Relaxed point defects in Lu3HfN4 (Cmmm)

Each is one defect in a periodic cell, named by the atoms that it adds and removes. Nearby atoms may have rearranged, and its site needn't be the most stable one. Unless it was free, the lattice is the bulk crystal's, which may come from another functional.

One N vacancy (Hf8Lu24N31), relaxed in r2SCAN:
63
Lattice="6.6125 0 6.5939 0 -9.3252 -6.5939 13.225 -18.6503 -13.1877" pbc="T T T"
N 13.225 -25.584 -16.498
N 11.642 -23.318 -14.838
N 14.808 -23.318 -14.838
Lu 11.565 -20.991 -14.843
N 13.225 -21.037 -13.188
N 9.918 -20.923 -13.188
Lu 13.225 -18.751 -13.188
Hf 9.922 -18.654 -13.188
Lu 14.885 -20.991 -11.532
N 11.505 -18.654 -11.546
N 8.338 -18.644 -11.537
Lu 11.533 -16.324 -11.501
Lu 16.531 -23.3 -9.891
N 16.531 -20.926 -9.891
Lu 13.225 -18.651 -9.896
Hf 16.531 -18.664 -9.891
N 9.919 -16.369 -9.891
N 6.612 -16.259 -9.878
Hf 6.612 -13.985 -9.886
Lu 14.889 -20.969 -8.253
Lu 8.305 -16.324 -8.281
N 18.118 -18.654 -8.236
N 14.951 -18.644 -8.244
Lu 11.578 -16.318 -8.236
Lu 14.871 -16.318 -8.236
N 5.041 -13.985 -8.232
N 8.184 -13.985 -8.232
Lu 1.66 -11.665 -8.249
Lu 13.225 -18.647 -6.594
N 16.543 -16.377 -6.594
N 13.225 -16.262 -6.594
Lu 9.913 -13.987 -6.594
Hf 13.225 -13.987 -6.594
Hf 6.612 -13.863 -6.594
N 6.612 -11.722 -6.594
N 3.307 -11.597 -6.594
Hf 3.303 -9.329 -6.594
Lu 11.578 -16.318 -4.952
Lu 14.871 -16.318 -4.952
N 1.72 -9.328 -4.952
N 11.642 -13.993 -4.943
N 14.808 -13.993 -4.943
Lu 11.565 -11.665 -4.939
Lu 8.276 -11.643 -4.935
N 4.886 -9.319 -4.944
Lu 1.692 -6.999 -4.907
Lu 9.919 -13.975 -3.297
N 13.225 -11.716 -3.298
N 9.919 -11.601 -3.297
Lu 6.612 -9.326 -3.292
Hf 9.919 -9.339 -3.297
N 3.306 -7.043 -3.297
Lu 11.561 -11.643 -1.659
N 11.499 -9.319 -1.65
Lu 4.92 -6.999 -1.687
N 8.332 -9.328 -1.642
N 9.907 -7.052 0
Lu 3.312 -4.662 0
N 5.041 -4.66 1.639
N 8.184 -4.66 1.639
Lu 4.949 -2.318 1.659
Hf 6.612 -4.659 3.292
N 6.612 -2.391 3.298
